Relaxed structures: monolayer TiS3 on Nb(100)

The learned potential PET-MAD placed the sheet on the contact. DFT then relaxed the sheet and the contact's outer planes.

The sheet on a slab of the contact (Nb15S12Ti4), relaxed in r2SCAN+rVV10:
31
Lattice="3.4011 0 0 0 10.012 0 0 0 28.0433" pbc="T T F"
Nb 0 0 6.952
Nb 0 3.337 6.952
Nb 0 6.675 6.952
Nb 1.7 1.669 8.333
Nb 1.7 5.006 8.333
Nb 1.7 8.343 8.333
Nb 0 0 9.973
Nb 0 3.337 9.973
Nb 0 6.675 9.973
Nb 1.701 4.963 11.495
Nb 1.701 8.392 11.51
Nb 1.701 1.662 11.718
Nb 0 6.69 13.078
Nb 0.001 0.025 13.546
Nb 0.001 3.292 13.509
S 1.701 5.164 14.006
S 1.701 8.189 14.036
S 1.702 2.939 15.444
S 1.703 0.394 15.501
Ti 0.001 3.891 16.883
Ti 0.001 9.384 16.926
S 0.001 6.902 17.311
S 0.001 1.732 17.862
S 1.702 4.326 18.528
S 1.702 9.357 18.645
Ti 1.701 6.873 19.22
Ti 1.702 1.831 19.647
S 0.001 5.807 20.683
S 0.001 7.831 20.768
S 0.001 2.868 21.127
S 0.001 0.826 21.153

The sheet on a slab of the contact (Nb18S12Ti4), relaxed in r2SCAN+rVV10:
34
Lattice="3.4011 0 0 0 10.012 0 0 0 29.6414" pbc="T T F"
Nb 1.7 1.669 6.999
Nb 1.7 5.006 6.999
Nb 1.7 8.343 6.999
Nb 0 0 8.372
Nb 0 3.337 8.372
Nb 0 6.675 8.372
Nb 1.7 1.669 10.005
Nb 1.7 5.006 10.005
Nb 1.7 8.343 10.005
Nb 0 0 11.664
Nb 0 3.337 11.664
Nb 0 6.675 11.664
Nb 1.701 1.621 13.116
Nb 1.7 5.062 13.146
Nb 1.701 8.339 13.321
Nb 0 3.369 14.729
Nb 0 9.968 15.132
Nb 0 6.694 15.191
S 1.7 1.834 15.636
S 1.7 4.853 15.712
S 1.701 7.12 17.091
S 1.701 9.61 17.05
Ti 0.001 0.551 18.487
Ti 0 6.013 18.482
S 0.001 3.517 18.91
S 0.001 8.382 19.444
S 1.701 0.956 20.141
S 1.701 5.979 20.203
Ti 1.701 3.5 20.815
Ti 1.701 8.469 21.229
S 0.001 2.448 22.289
S 0.001 4.475 22.349
S 0.001 7.46 22.734
S 0.001 9.502 22.711
